Relaxed point defects in Ca2Sb2O7 (Imma)

Each is one defect in a periodic cell, named by the atoms that it adds and removes. Nearby atoms may have rearranged, and its site needn't be the most stable one. Unless it was free, the lattice is the bulk crystal's, which may come from another functional.

One interstitial H atom (Ca16HO56Sb16, charge -1), loosely relaxed in r2SCAN:
89
Lattice="7.3143 0 -7.4793 7.3143 0 7.4793 7.3143 -10.2283 0" pbc="T T T"
O 10.961 -4.147 -5.774
Ca 9.127 -2.513 -5.642
Sb 12.75 -7.675 -5.513
O 7.304 -0.894 -5.457
O 10.915 -7.713 -4.839
O 8.81 -6.308 -4.279
O 13.048 -9.029 -4.127
O 16.191 -9.031 -4.129
O 13.003 -6.32 -4.107
Sb 14.618 -10.217 -3.72
Sb 14.618 -5.163 -3.725
Ca 10.94 -5.091 -3.721
O 8.838 -3.858 -3.327
O 13.101 -3.93 -3.259
O 5.769 -1.201 -3.264
O 8.838 -1.202 -3.265
O 10.962 -2.578 -2.59
O 7.306 -5.949 -2.127
O 14.619 -9.261 -2.012
O 14.619 -6.114 -2.013
Ca 9.02 -7.685 -1.898
Ca 12.759 -7.678 -1.851
Sb 5.482 -2.566 -1.877
Sb 9.129 -2.565 -1.878
Sb 12.797 -2.565 -1.883
Ca 16.481 -7.677 -1.85
O 10.898 -9.272 -1.702
O 18.343 -9.272 -1.702
O 10.908 -6.077 -1.702
O 14.62 -2.655 -1.16
O 7.305 -2.411 -1.169
H 7.303 -7.722 -0.628
O 5.228 -3.935 -0.482
O 9.383 -3.934 -0.483
O 12.455 -3.896 -0.477
O 16.783 -3.896 -0.477
O 2.078 -1.193 -0.494
O 5.125 -1.23 -0.481
O 9.484 -1.228 -0.482
O 12.535 -1.193 -0.493
Ca 7.304 -10.028 0.002
Sb 3.668 -5.117 0
Sb 10.941 -5.118 0
Ca 14.619 -5.087 -0.038
Ca 7.305 -0.057 -0.045
Sb 3.618 -0.002 0.002
Sb 10.992 -0.003 0.002
Ca 7.303 -5.424 0.051
O 12.475 -9.025 0.44
O 16.765 -9.024 0.438
O 12.479 -6.324 0.45
O 16.759 -6.324 0.45
O 9.433 -9.027 0.565
O 19.807 -9.03 0.568
O 5.135 -6.342 0.559
O 9.472 -6.341 0.558
O 14.619 -7.672 1.076
O 7.304 -7.533 1.547
O 10.962 -4.149 1.705
O 3.643 -0.977 1.704
O 10.966 -0.978 1.703
Sb 12.804 -7.68 1.837
Sb 16.434 -7.68 1.835
Ca 5.484 -2.624 1.828
Ca 9.126 -2.624 1.827
Ca 12.796 -2.514 1.84
Sb 9.174 -7.674 1.967
O 7.303 -4.253 2.021
O 14.62 -4.091 1.969
O 7.305 -1.058 1.96
O 11.009 -7.71 2.641
O 13.124 -9.06 3.186
O 16.114 -9.061 3.184
O 13.115 -6.308 3.201
O 8.919 -6.32 3.373
Sb 7.305 -0.084 3.649
Sb 14.62 -5.06 3.663
Ca 3.671 -0.011 3.741
Ca 10.938 -0.005 3.738
Ca 10.984 -5.087 3.76
O 5.762 -1.274 4.142
O 8.852 -1.272 4.141
O 8.818 -3.928 4.22
O 13.091 -3.857 4.153
O 10.963 -2.592 4.889
O 14.62 -9.423 5.337
Ca 12.905 -7.685 5.575
Sb 9.128 -2.565 5.595
O 11.016 -6.076 5.778

One interstitial H atom (Ca16HO56Sb16, atomic moments summing to 0.7 μB), loosely relaxed in r2SCAN:
89
Lattice="7.3143 0 -7.4793 7.3143 0 7.4793 7.3143 -10.2283 0" pbc="T T T"
O 10.999 -4.152 -5.798
Sb 12.791 -7.679 -5.598
Ca 9.147 -2.552 -5.616
O 7.315 -0.943 -5.447
O 10.965 -7.604 -4.878
O 13.092 -9.013 -4.201
O 16.167 -9.014 -4.2
O 8.825 -6.31 -4.236
O 13.115 -6.311 -4.23
Ca 10.979 -5.152 -3.783
Sb 14.63 -10.224 -3.733
Ca 10.971 -0.056 -3.707
O 8.874 -3.871 -3.334
O 13.089 -3.905 -3.271
O 5.782 -1.191 -3.271
O 8.848 -1.191 -3.271
O 10.974 -2.493 -2.593
O 7.315 -6.136 -2.055
O 14.629 -9.246 -2.034
O 14.629 -6.07 -2.035
Ca 9.165 -7.699 -1.902
Ca 12.801 -7.671 -1.855
Ca 16.457 -7.672 -1.855
Sb 12.801 -2.554 -1.875
Sb 5.494 -2.549 -1.879
Sb 9.137 -2.55 -1.879
H 7.315 -4.372 -1.752
O 10.962 -9.269 -1.699
O 18.297 -9.27 -1.699
O 10.96 -6.073 -1.73
O 14.63 -2.617 -1.15
O 7.315 -2.27 -1.168
O 5.235 -3.929 -0.505
O 9.396 -3.929 -0.504
O 12.473 -3.901 -0.488
O 16.787 -3.901 -0.487
O 2.104 -1.204 -0.471
O 5.136 -1.231 -0.461
O 9.495 -1.232 -0.46
O 12.527 -1.204 -0.47
Ca 7.316 -10.213 0.005
Sb 10.958 -5.115 -0.023
Ca 14.63 -5.091 -0.019
Sb 3.645 -0.008 0.009
Ca 7.315 -0.036 -0.032
Sb 10.986 -0.009 0.009
Ca 7.315 -5.306 0.126
O 9.44 -9.028 0.491
O 12.487 -9.025 0.477
O 16.773 -9.026 0.478
O 19.819 -9.028 0.49
O 5.172 -6.349 0.465
O 9.458 -6.349 0.466
O 12.492 -6.322 0.453
O 16.768 -6.321 0.454
O 14.63 -7.667 1.123
O 7.315 -7.651 1.156
O 10.947 -4.152 1.681
O 3.644 -0.96 1.72
O 10.987 -0.96 1.72
Sb 9.153 -7.68 1.882
Sb 12.804 -7.666 1.855
Sb 16.456 -7.666 1.855
Ca 9.14 -2.55 1.85
Ca 12.798 -2.552 1.864
Ca 5.491 -2.55 1.852
O 7.316 -4.138 2.034
O 14.631 -4.135 2.008
O 7.315 -0.946 2.021
O 10.98 -7.604 2.602
O 13.119 -6.31 3.243
O 13.097 -9.009 3.262
O 16.162 -9.01 3.263
O 8.829 -6.312 3.251
Sb 14.629 -10.218 3.728
Ca 10.966 -5.152 3.696
Sb 7.315 -5.101 3.745
Sb 14.629 -5.094 3.715
Ca 10.974 -0.056 3.773
O 13.071 -3.87 4.145
O 8.856 -3.906 4.209
O 5.805 -1.207 4.212
O 8.825 -1.207 4.212
O 10.972 -2.494 4.886
O 14.629 -9.267 5.442
Ca 12.779 -7.699 5.578
Sb 9.145 -2.554 5.605
O 10.983 -6.074 5.749
Sb 10.988 -5.115 7.456

One interstitial H atom (Ca32HO112Sb32, charge +1), relaxed in r2SCAN:
177
Lattice="14.6287 0 0 7.3143 -10.2283 7.4793 7.3143 -10.2283 -7.4793" pbc="T T T"
O 10.967 -11.197 -5.778
O 18.309 -11.19 -5.761
Ca 12.796 -12.758 -5.599
Ca 16.455 -12.748 -5.579
Sb 5.502 -7.668 -5.594
O 14.632 -11.172 -5.459
O 21.953 -11.175 -5.445
O 10.975 -7.65 -4.893
O 18.306 -7.609 -4.863
O 8.837 -6.258 -4.298
O 8.839 -8.979 -4.193
O 13.105 -9.015 -4.219
O 16.176 -9.017 -4.214
O 20.402 -9.025 -4.205
O 13.11 -6.32 -4.239
O 16.155 -6.319 -4.226
O 5.901 -6.361 -4.125
Ca 10.986 -10.239 -3.758
Sb 14.636 -10.219 -3.75
Ca 18.288 -10.251 -3.735
Sb 7.319 -10.214 -3.74
O 13.102 -14.143 -3.266
O 16.164 -14.145 -3.268
O 20.417 -14.121 -3.298
O 23.47 -14.115 -3.292
O 8.846 -11.406 -3.251
O 13.114 -11.438 -3.277
O 16.154 -11.441 -3.281
O 20.431 -11.423 -3.256
O 10.977 -12.775 -2.616
O 18.29 -12.773 -2.621
O 14.626 -16.334 -2.061
O 21.949 -16.292 -2.057
O 14.636 -9.265 -2.041
O 7.305 -9.228 -2.027
O 14.627 -6.072 -2.05
O 7.626 -5.853 -2.019
Sb 9.149 -12.785 -1.881
Sb 12.803 -12.785 -1.882
Sb 16.464 -12.787 -1.884
Sb 20.119 -12.791 -1.884
Ca 12.819 -7.674 -1.893
Ca 16.446 -7.663 -1.89
Ca 9.227 -7.821 -1.827
Ca 20.032 -7.762 -1.832
H 8.45 -5.353 -1.787
O 18.293 -16.299 -1.747
O 25.628 -16.317 -1.709
O 11.005 -9.304 -1.719
O 18.281 -9.276 -1.711
O 10.949 -6.12 -1.745
O 18.298 -6.091 -1.729
O 14.634 -12.794 -1.16
O 21.948 -12.777 -1.151
O 14.633 -2.582 -1.154
O 7.324 -2.513 -1.173
O 9.38 -4.039 -0.653
O 12.498 -14.137 -0.495
O 16.771 -14.139 -0.498
O 19.821 -14.146 -0.5
O 24.083 -14.143 -0.496
O 12.508 -11.45 -0.469
O 9.456 -11.443 -0.479
O 16.761 -11.444 -0.48
O 19.804 -11.447 -0.483
O 5.215 -3.949 -0.519
O 12.474 -3.92 -0.512
O 16.769 -3.914 -0.494
O 2.135 -1.219 -0.487
O 5.173 -1.235 -0.474
O 12.516 -1.216 -0.471
O 9.484 -1.273 -0.436
Ca 14.638 -15.332 -0.07
Sb 18.294 -15.353 -0.03
Sb 10.98 -15.344 -0.006
Ca 21.951 -15.348 -0.016
Ca 21.941 -10.267 -0.019
Sb 10.983 -10.244 0
Ca 14.634 -10.22 -0.008
Sb 18.283 -10.24 0.001
Sb 10.956 -5.134 -0.042
Ca 14.625 -5.114 -0.018
Sb 18.286 -5.12 -0.023
Sb 10.987 -0.01 0.006
Ca 7.225 -5.172 0.167
O 16.767 -16.572 0.427
O 19.817 -16.567 0.444
O 9.451 -9.022 0.445
O 5.172 -6.356 0.442
O 9.43 -6.341 0.442
O 12.484 -6.327 0.449
O 16.761 -19.27 0.481
O 19.816 -19.266 0.474
O 24.089 -19.265 0.485
O 27.125 -19.237 0.482
O 24.088 -16.56 0.461
O 12.52 -16.522 0.521
O 12.498 -9.026 0.469
O 16.767 -9.024 0.47
O 19.815 -9.031 0.458
O 16.764 -6.327 0.452
O 14.633 -17.907 1.14
O 21.956 -17.907 1.133
O 7.31 -7.651 1.121
O 14.628 -7.664 1.119
O 10.915 -4.141 1.645
O 10.978 -14.376 1.698
O 18.293 -14.392 1.677
O 10.967 -11.185 1.71
O 18.294 -11.191 1.709
O 3.681 -4.161 1.684
Sb 16.467 -17.898 1.848
Ca 16.479 -12.759 1.819
Ca 12.786 -12.744 1.816
Sb 20.124 -17.903 1.851
Sb 23.786 -17.899 1.865
O 14.605 -14.303 1.907
Ca 20.12 -12.794 1.862
Ca 23.773 -12.793 1.866
Sb 9.143 -7.679 1.853
Sb 12.802 -7.667 1.853
Sb 16.456 -7.666 1.856
Sb 20.111 -7.688 1.863
Ca 1.83 -2.561 1.854
Ca 12.804 -2.554 1.851
O 21.947 -14.38 2.013
O 14.636 -11.171 2.026
O 21.949 -11.186 2.023
O 14.629 -4.143 2.006
O 7.318 -4.097 2.055
O 10.97 -7.662 2.576
O 18.287 -7.673 2.587
O 5.794 -6.3 3.214
O 8.834 -6.308 3.224
O 13.105 -6.307 3.233
O 16.162 -6.303 3.238
O 8.842 -9.018 3.25
O 13.099 -9.006 3.26
O 16.148 -8.998 3.26
O 20.426 -9.017 3.264
Sb 14.656 -15.252 3.576
Ca 18.313 -15.365 3.698
Ca 10.972 -15.342 3.727
Sb 21.945 -15.339 3.721
Sb 7.324 -10.233 3.734
Ca 10.979 -10.226 3.739
Sb 14.626 -10.212 3.732
Ca 18.29 -10.229 3.74
Ca 3.661 -5.114 3.73
Sb 7.316 -5.111 3.737
Ca 10.973 -5.113 3.697
Sb 14.632 -5.103 3.716
O 16.157 -14.061 4.104
O 13.14 -14.141 4.188
O 20.413 -14.134 4.194
O 23.474 -14.136 4.196
O 8.855 -11.438 4.204
O 13.103 -11.434 4.202
O 16.168 -11.388 4.223
O 20.429 -11.435 4.208
O 10.985 -12.822 4.867
O 18.29 -12.756 4.864
O 7.327 -9.275 5.441
O 14.626 -9.257 5.443
Sb 9.149 -12.792 5.595
Sb 12.813 -12.789 5.594
Sb 16.461 -12.763 5.578
Sb 20.119 -12.785 5.595
Ca 9.154 -7.675 5.595
Ca 12.804 -7.663 5.593
Ca 16.462 -7.668 5.599
Ca 20.121 -7.694 5.611
O 10.974 -9.27 5.769
O 18.288 -9.285 5.775
Ca 7.32 -10.231 7.475
Sb 10.974 -10.238 7.47
Ca 14.634 -10.237 7.461
